Relaxed structures: Pna21 ZnSiN2(100) on Pmc21 AlGaN2(010) [wurtzite (10-10)]

1 cell of ZnSiN2(100) on 2 of AlGaN2(010), with [001] along [001]; the film is strained by +1.4% and +0.6% in the plane and −0.4% along its normal. The learned potential PET-MAD placed the film on the substrate, for up to three pairs of terminations. DFT then relaxed up to 6 Å on each side of the interface, with the rest of the substrate held and the rest of the film rigid, and the same atoms of each slab alone.

The interface (16 Al, 16 Ga, 60 N, 14 Si and 14 Zn atoms), relaxed in r2SCAN+rVV10:
120
Lattice="0 5.0877 0 -6.2829 0 0 0 0 51.2" pbc="T T F"
N -3.141 1.965 6.516
N 0 1.965 6.516
Ga -3.142 0.17 6.73
Ga 0 0.17 6.73
Al -4.711 2.531 7.278
Al -1.57 2.531 7.278
N -4.712 4.422 7.385
N -1.57 4.422 7.385
N -4.713 1.895 9.12
N -1.571 1.895 9.12
Al -4.712 0.012 9.204
Al -1.571 0.012 9.204
Ga -3.142 2.53 10.048
Ga -0.001 2.53 10.048
N -3.142 4.499 10.029
N 0 4.499 10.029
Ga -3.142 0.002 11.887
Ga 0 0.002 11.887
N -3.142 1.963 11.916
N 0 1.963 11.916
Al -4.712 2.544 12.789
Al -1.571 2.544 12.789
N -4.712 4.433 12.826
N -1.571 4.433 12.826
Al -4.712 0 14.591
Al -1.571 0 14.591
N -4.712 1.889 14.554
N -1.571 1.889 14.554
Ga -3.142 2.546 15.492
Ga 0 2.546 15.492
N -3.142 4.507 15.463
N 0 4.507 15.463
Ga -3.142 0.002 17.323
Ga 0 0.002 17.323
N -3.142 1.963 17.352
N 0 1.963 17.352
Al -4.712 2.544 18.224
Al -1.571 2.544 18.224
N -4.712 4.433 18.261
N -1.571 4.433 18.261
Al -4.712 0 20.026
Al -1.571 0 20.026
N -4.712 1.889 19.989
N -1.571 1.889 19.989
Ga -3.142 2.546 20.927
Ga 0 2.546 20.927
N -3.142 4.507 20.898
N 0 4.507 20.898
Ga -3.14 0.009 22.743
N -3.137 1.963 22.772
N -0.004 1.962 22.787
Ga 0 5.087 22.765
Al -4.705 2.547 23.637
Al -1.578 2.547 23.658
N -4.691 4.436 23.689
N -1.591 4.439 23.692
N -4.692 1.889 25.388
N -1.591 1.893 25.438
Al -4.722 0.002 25.46
Al -1.553 0.001 25.461
N 0 4.489 26.231
Ga -6.268 2.572 26.317
Ga -3.16 2.514 26.361
N -3.118 4.519 26.46
Zn -0.022 0.009 28.128
N -6.179 2.023 28.138
N -3.341 1.744 28.191
Si -3.196 5.042 28.164
N -4.564 4.269 28.88
Si -4.762 2.525 28.963
Zn -1.596 2.528 29.026
N -1.786 4.585 29.09
N -4.859 2.023 30.635
Zn -4.729 5.059 30.746
Si -1.59 5.055 30.774
N -1.417 1.711 30.89
N -0.189 4.253 31.436
Si -0.007 2.505 31.54
Zn -3.139 2.52 31.61
N -2.984 4.567 31.718
N -6.126 2.016 33.21
Zn -0.011 5.048 33.332
Si -3.153 5.054 33.387
N -3.316 1.719 33.48
N -4.552 4.258 34.048
Si -4.721 2.51 34.141
Zn -1.584 2.508 34.2
N -1.749 4.567 34.321
N -4.89 2.024 35.812
Zn -4.723 5.054 35.932
Si -1.579 5.052 35.992
N -1.411 1.714 36.084
Si -0.011 2.51 36.746
N -0.172 4.262 36.652
Zn -3.151 2.507 36.802
N -2.984 4.561 36.922
N -6.126 2.016 38.417
Zn -0.011 5.048 38.538
Si -3.153 5.054 38.593
N -3.316 1.719 38.686
Si -4.721 2.51 39.347
N -4.552 4.258 39.254
Zn -1.584 2.508 39.407
N -1.749 4.567 39.527
N -4.887 2.015 41.026
Zn -4.729 5.041 41.158
Si -1.581 5.037 41.206
N -1.416 1.708 41.288
N -0.175 4.248 41.84
Zn -3.121 2.537 41.923
Si -0.026 2.52 41.916
N -3.003 4.585 42.115
N -6.128 1.993 43.62
Si -3.073 5.016 43.865
Zn -0.033 5.054 43.907
N -3.27 1.701 43.954
Si -4.651 2.632 44.157
N -4.553 4.255 44.381
Zn -1.592 2.684 44.465
N -1.701 4.551 44.702

The strained slab of Pna21 ZnSiN2(100) alone (28 N, 14 Si and 14 Zn atoms), relaxed in r2SCAN+rVV10:
56
Lattice="0 5.0877 0 -6.2829 0 0 0 0 30.24" pbc="T T F"
N -6.181 2.003 6.784
Zn -0.004 0.13 7.016
N -3.327 1.71 7.088
Si -3.227 0.087 7.311
N -4.602 4.241 7.528
Si -4.804 2.472 7.61
Zn -1.567 2.511 7.581
N -1.753 4.543 7.865
N -4.871 2.05 9.367
Zn -4.754 0.005 9.559
N -1.415 1.711 9.643
Si -1.566 5.072 9.566
N -0.175 4.258 10.196
Zn -3.144 2.511 10.322
Si -0.009 2.501 10.277
N -2.987 4.571 10.458
N -6.125 2.027 11.96
Si -3.152 5.065 12.136
Zn -0.01 5.059 12.081
N -3.314 1.73 12.229
N -4.551 4.269 12.797
Si -4.72 2.521 12.89
Zn -1.583 2.519 12.949
N -1.748 4.579 13.07
N -4.889 2.035 14.561
Zn -4.722 5.065 14.682
Si -1.577 5.064 14.741
N -1.41 1.725 14.833
N -0.171 4.273 15.401
Si -0.01 2.521 15.495
Zn -3.15 2.518 15.551
N -2.983 4.573 15.671
N -6.125 2.027 17.166
Si -3.152 5.065 17.342
Zn -0.01 5.059 17.287
N -3.314 1.73 17.435
N -4.551 4.269 18.003
Si -4.72 2.521 18.096
Zn -1.583 2.519 18.156
N -1.748 4.579 18.276
N -4.886 2.026 19.775
Zn -4.728 5.052 19.907
N -1.415 1.719 20.037
Si -1.579 5.048 19.956
N -0.174 4.259 20.589
Zn -3.12 2.548 20.672
Si -0.025 2.531 20.665
N -3.002 4.596 20.864
N -6.127 2.004 22.37
Si -3.072 5.027 22.614
N -3.269 1.712 22.703
Zn -0.032 5.065 22.657
Si -4.649 2.643 22.906
N -4.552 4.266 23.13
Zn -1.591 2.695 23.215
N -1.7 4.562 23.451
